Relaxed surfaces of Ti8ON7 (Fm-3m)

Miller indices refer to the conventional cell with roughly a = 8.5 Å. A slab's termination, or an adsorbate's site, needn't be the most stable one. Unless it was free, the lattice is the bulk crystal's, which may come from another functional.

A (100) slab with N6Ti10O4 beyond the crystal's formula (34 N, 8 O and 42 Ti atoms), relaxed in r2SCAN:
84
Lattice="8.4826 0 0 0 8.4826 0 0 0 31.6652" pbc="T T F"
O 0 6.601 9.57
Ti 0 8.334 9.613
N 0 0.064 11.53
N 4.241 4.298 11.495
Ti 0 6.444 11.53
Ti 2.105 0.057 11.636
O 4.241 0.059 11.583
Ti 6.377 0.057 11.636
N 2.141 2.202 11.564
N 6.341 2.202 11.564
O 0 4.269 11.62
N 2.16 6.397 11.603
N 6.323 6.397 11.603
Ti 0 2.148 11.686
Ti 4.241 2.281 11.73
Ti 2.216 4.299 11.737
Ti 6.266 4.299 11.737
Ti 4.241 6.309 11.74
Ti 0 0.034 13.558
N 2.112 0.049 13.691
N 6.371 0.049 13.691
Ti 2.107 2.142 13.737
Ti 6.376 2.142 13.737
N 0 2.159 13.694
N 4.241 2.168 13.724
N 2.12 4.29 13.726
Ti 4.241 4.294 13.655
N 6.363 4.29 13.726
N 0 6.408 13.692
Ti 2.083 6.44 13.746
N 4.241 6.414 13.724
Ti 6.4 6.44 13.746
Ti 4.241 0.048 13.784
Ti 0 4.301 13.772
O 0 0.043 15.833
N 4.241 0.048 15.833
Ti 2.201 0.05 15.833
Ti 6.282 0.05 15.833
Ti 4.241 2.099 15.833
Ti 0 2.242 15.833
N 2.121 2.169 15.833
N 6.362 2.169 15.833
N 0 4.29 15.833
Ti 2.049 4.286 15.833
O 4.241 4.291 15.833
Ti 6.433 4.286 15.833
Ti 0 6.318 15.833
N 2.118 6.409 15.833
N 6.364 6.409 15.833
Ti 4.241 6.478 15.833
Ti 4.241 0.048 17.881
Ti 2.107 2.142 17.928
Ti 6.376 2.142 17.928
N 4.241 2.168 17.942
Ti 0 4.301 17.893
N 2.12 4.29 17.939
N 6.363 4.29 17.939
Ti 2.083 6.44 17.919
N 4.241 6.414 17.941
Ti 6.4 6.44 17.919
N 2.112 0.049 17.974
N 6.371 0.049 17.974
N 0 2.159 17.971
Ti 4.241 4.294 18.01
N 0 6.408 17.973
Ti 0 0.034 18.108
Ti 4.241 2.281 19.935
Ti 2.216 4.299 19.928
Ti 6.266 4.299 19.928
Ti 4.241 6.309 19.925
Ti 2.105 0.057 20.03
Ti 6.377 0.057 20.03
Ti 0 2.148 19.979
O 0 4.269 20.045
N 0 0.064 20.135
O 4.241 0.059 20.083
N 2.141 2.202 20.102
N 6.341 2.202 20.102
Ti 0 6.444 20.135
N 2.16 6.397 20.062
N 6.323 6.397 20.062
N 4.241 4.298 20.17
O 0 6.601 22.096
Ti 0 8.334 22.052

A (100) slab with N3Ti4O beyond the crystal's formula (17 N, 3 O and 20 Ti atoms), relaxed in r2SCAN:
40
Lattice="5.9981 0 0 0 5.9981 0 0 0 23.1826" pbc="T T F"
N 2.999 2.999 7.246
O 0 0 7.342
N 2.999 0 7.287
N 0 2.999 7.287
Ti 1.562 1.562 7.483
Ti 4.437 1.562 7.483
Ti 1.562 4.437 7.483
Ti 4.437 4.437 7.483
Ti 2.999 2.999 9.404
Ti 0 0 9.502
Ti 2.999 0 9.485
N 1.498 1.498 9.482
N 4.5 1.498 9.482
Ti 0 2.999 9.485
N 1.498 4.5 9.482
N 4.5 4.5 9.482
N 0 0 11.591
N 2.999 0 11.591
Ti 1.446 1.446 11.591
Ti 4.552 1.446 11.591
N 0 2.999 11.591
O 2.999 2.999 11.591
Ti 1.446 4.552 11.591
Ti 4.552 4.552 11.591
Ti 0 0 13.681
Ti 2.999 0 13.698
N 1.498 1.498 13.701
N 4.5 1.498 13.701
Ti 0 2.999 13.698
N 1.498 4.5 13.701
N 4.5 4.5 13.701
Ti 2.999 2.999 13.778
Ti 1.562 1.562 15.7
Ti 4.437 1.562 15.7
Ti 1.562 4.437 15.7
Ti 4.437 4.437 15.7
O 0 0 15.841
N 2.999 0 15.896
N 0 2.999 15.896
N 2.999 2.999 15.937

A (100) slab with N4Ti8O2 beyond the crystal's formula (32 N, 6 O and 40 Ti atoms), relaxed in r2SCAN:
78
Lattice="5.9981 0 0 0 11.9962 0 0 0 23.1826" pbc="T T F"
N 2.988 3.01 7.228
N 2.984 0.011 7.283
O 5.987 0.015 7.328
N 5.987 3.012 7.293
N 2.984 6.023 7.294
O 5.982 6.016 7.346
N 2.98 9.023 7.253
N 5.978 9.019 7.295
Ti 1.532 10.471 7.443
Ti 1.555 1.566 7.48
Ti 4.427 1.573 7.466
Ti 1.551 4.452 7.476
Ti 4.416 4.457 7.484
Ti 1.54 7.596 7.5
Ti 4.42 7.579 7.481
Ti 4.422 10.452 7.499
Ti 2.981 3.003 9.389
Ti 3.004 8.994 9.427
Ti 3.015 0.023 9.49
Ti 5.973 0.014 9.484
N 1.49 1.497 9.483
N 4.496 1.494 9.46
Ti 0.007 3 9.498
N 1.489 4.506 9.475
N 4.498 4.511 9.477
Ti 0.007 6.024 9.495
Ti 2.982 6.016 9.493
N 1.492 7.517 9.504
N 4.489 7.517 9.479
Ti 5.969 8.982 9.503
N 4.49 10.503 9.502
Ti 4.538 1.457 11.505
N 0 0 11.591
N 2.999 0 11.591
Ti 1.444 1.435 11.591
O 2.996 3.001 11.582
N 5.988 2.988 11.595
Ti 1.436 4.544 11.581
Ti 4.55 4.546 11.586
N 0 5.998 11.591
N 2.999 5.998 11.591
Ti 1.448 7.451 11.597
Ti 4.563 7.452 11.601
N 0.01 9.009 11.588
O 3.002 8.995 11.601
Ti 4.554 10.562 11.591
Ti 1.46 10.539 11.678
N 1.509 1.493 13.681
Ti 0.029 3.014 13.679
N 1.509 4.479 13.704
N 4.506 4.479 13.679
Ti 3.016 5.981 13.69
Ti 5.991 5.972 13.688
N 1.501 7.485 13.705
N 4.509 7.49 13.708
Ti 5.991 8.996 13.685
N 1.502 10.502 13.722
N 4.508 10.5 13.699
Ti 0.025 11.982 13.699
Ti 2.983 11.974 13.693
Ti 2.994 3.002 13.755
Ti 3.017 8.993 13.794
Ti 1.576 1.544 15.683
Ti 4.466 1.525 15.739
Ti 1.579 4.417 15.702
Ti 4.458 4.4 15.683
Ti 1.583 7.539 15.699
Ti 4.447 7.545 15.707
Ti 1.571 10.423 15.717
Ti 4.443 10.431 15.703
O 0.016 5.98 15.837
N 0.02 2.977 15.888
N 3.019 2.973 15.93
N 3.014 5.973 15.889
N 0.011 8.984 15.89
O 0.011 11.981 15.854
N 3.014 11.985 15.9
N 3.01 8.986 15.955

A (100) slab with OH added as an adsorbate (1 H, 28 N, 5 O and 32 Ti atoms), relaxed in r2SCAN with the first 32 atoms held:
66
Lattice="5.9981 5.9981 0 -5.9981 5.9981 0 0 0 21.1567" pbc="T T F"
N 0 0 5.952
N 0 2.999 6.047
N -2.999 5.998 6.047
N 0 5.998 5.952
N 2.999 5.998 6.047
N 0 8.997 6.047
O -2.999 2.999 6.138
O 2.999 2.999 6.138
Ti -1.427 1.427 6.222
Ti 1.427 1.427 6.222
Ti -4.571 4.571 6.222
Ti -1.427 4.571 6.222
Ti 1.427 4.571 6.222
Ti 4.571 4.571 6.222
Ti -1.427 7.425 6.222
Ti 1.427 7.425 6.222
Ti 0 0 8.126
Ti 0 5.998 8.126
N -1.5 1.5 8.221
N 1.5 1.5 8.221
Ti 0 2.999 8.221
N -4.499 4.499 8.221
N -1.5 4.499 8.221
N 1.5 4.499 8.221
N 4.499 4.499 8.221
Ti -2.999 5.998 8.221
Ti 2.999 5.998 8.221
N -1.5 7.498 8.221
N 1.5 7.498 8.221
Ti 0 8.997 8.221
Ti -2.999 2.999 8.315
Ti 2.999 2.999 8.315
O 0 0 10.337
Ti -1.541 1.541 10.323
Ti 1.543 1.542 10.317
Ti -1.567 4.431 10.332
Ti 1.567 4.431 10.332
Ti -4.455 4.455 10.32
Ti 4.456 4.455 10.317
Ti -1.566 7.564 10.332
Ti 1.567 7.566 10.333
N -2.998 2.998 10.356
N 0 3.001 10.352
N 2.999 2.999 10.356
N -2.997 5.998 10.352
O -0.001 5.999 10.377
N 2.997 5.998 10.352
N 0 8.995 10.352
Ti 0.003 2.988 12.331
Ti -3.015 5.998 12.334
Ti 3.01 5.994 12.331
Ti -2.997 8.996 12.349
Ti 0 9.012 12.334
Ti -3 3.001 12.35
Ti -0.002 6 12.387
N -1.477 1.478 12.49
N 1.483 1.485 12.46
N -4.517 4.517 12.473
N -1.488 4.512 12.5
N 1.487 4.511 12.502
N 4.513 4.514 12.46
N -1.487 7.485 12.5
N 1.487 7.485 12.5
Ti 5.996 5.999 12.833
O 0.028 11.966 14.667
H 5.449 6.496 15.222

A (100) slab with OH added as an adsorbate (1 H, 28 N, 5 O and 32 Ti atoms), relaxed in r2SCAN with the first 32 atoms held:
66
Lattice="5.9981 5.9981 0 -5.9981 5.9981 0 0 0 21.1567" pbc="T T F"
N -1.484 1.484 6.151
N 1.484 1.484 6.151
N -4.514 4.514 6.151
N -1.484 4.514 6.151
N 1.484 4.514 6.151
N 4.514 4.514 6.151
N -1.484 7.482 6.151
N 1.484 7.482 6.151
Ti 0 0 6.282
Ti -2.999 2.999 6.299
Ti 0 2.999 6.323
Ti 2.999 2.999 6.299
Ti -2.999 5.998 6.323
Ti 0 5.998 6.282
Ti 2.999 5.998 6.323
Ti 0 8.997 6.323
O 0 0 8.315
Ti -1.567 1.567 8.315
Ti 1.567 1.567 8.315
N -2.999 2.999 8.315
N 0 2.999 8.315
N 2.999 2.999 8.315
Ti -4.432 4.432 8.315
Ti -1.567 4.432 8.315
Ti 1.567 4.432 8.315
Ti 4.432 4.432 8.315
N -2.999 5.998 8.315
O 0 5.998 8.315
N 2.999 5.998 8.315
Ti -1.567 7.565 8.315
Ti 1.567 7.565 8.315
N 0 8.997 8.315
N -1.5 1.5 10.435
Ti -2.995 2.995 10.384
Ti 0.024 3.031 10.413
Ti 2.991 3.007 10.391
N -4.495 4.495 10.439
N -1.5 4.496 10.436
Ti -2.989 5.999 10.417
Ti 2.967 5.974 10.413
N -4.495 7.498 10.44
N -1.5 7.498 10.433
N 1.502 7.498 10.435
Ti -0.001 8.987 10.417
N -1.5 10.493 10.44
N 1.503 4.495 10.474
Ti 0 0 10.588
Ti 0.007 5.992 10.59
Ti -1.423 1.423 12.427
Ti 1.423 1.43 12.445
Ti -4.58 4.58 12.442
Ti -1.422 4.568 12.442
Ti 4.568 4.575 12.445
Ti -1.426 7.424 12.44
Ti 1.43 7.42 12.441
O -3.001 3.001 12.512
N -0.027 2.986 12.546
N 3.011 6.025 12.547
O -2.974 8.972 12.48
N -2.998 5.994 12.594
N 0.004 8.996 12.594
N -0.004 0.004 12.74
Ti 1.444 4.554 12.739
N 0.006 5.992 12.743
O 1.71 4.288 14.588
H 1.212 4.777 15.246

A (100) slab (28 N, 4 O and 32 Ti atoms), relaxed in r2SCAN with the first 32 atoms held:
64
Lattice="5.9981 5.9981 0 -5.9981 5.9981 0 0 0 21.1567" pbc="T T F"
N 0 0 5.952
N 0 2.999 6.047
N -2.999 5.998 6.047
N 0 5.998 5.952
N 2.999 5.998 6.047
N 0 8.997 6.047
O -2.999 2.999 6.138
O 2.999 2.999 6.138
Ti -1.427 1.427 6.222
Ti 1.427 1.427 6.222
Ti -4.571 4.571 6.222
Ti -1.427 4.571 6.222
Ti 1.427 4.571 6.222
Ti 4.571 4.571 6.222
Ti -1.427 7.425 6.222
Ti 1.427 7.425 6.222
Ti 0 0 8.126
Ti 0 5.998 8.126
N -1.5 1.5 8.221
N 1.5 1.5 8.221
Ti 0 2.999 8.221
N -4.499 4.499 8.221
N -1.5 4.499 8.221
N 1.5 4.499 8.221
N 4.499 4.499 8.221
Ti -2.999 5.998 8.221
Ti 2.999 5.998 8.221
N -1.5 7.498 8.221
N 1.5 7.498 8.221
Ti 0 8.997 8.221
Ti -2.999 2.999 8.315
Ti 2.999 2.999 8.315
Ti -1.563 1.563 10.329
Ti 1.562 1.563 10.329
Ti -4.436 4.436 10.329
Ti -1.562 4.436 10.329
Ti 1.562 4.436 10.329
Ti 4.436 4.436 10.329
Ti -1.562 7.56 10.329
Ti 1.562 7.561 10.329
O 0 0 10.377
N -2.999 2.999 10.353
N 0 2.999 10.355
N 2.999 2.999 10.353
N -3 5.998 10.355
O 0 5.998 10.375
N 2.999 5.998 10.355
N 0 8.998 10.355
Ti 0 3 12.339
Ti -3 5.998 12.339
Ti 2.999 5.998 12.339
Ti 0 8.997 12.339
Ti -2.998 2.999 12.357
Ti 2.999 2.999 12.357
Ti 0 5.998 12.392
Ti 5.997 5.998 12.39
N -1.484 1.484 12.506
N 1.483 1.484 12.505
N -4.514 4.514 12.505
N -1.484 4.515 12.506
N 1.484 4.514 12.506
N 4.514 4.514 12.506
N -1.484 7.482 12.506
N 1.484 7.482 12.506
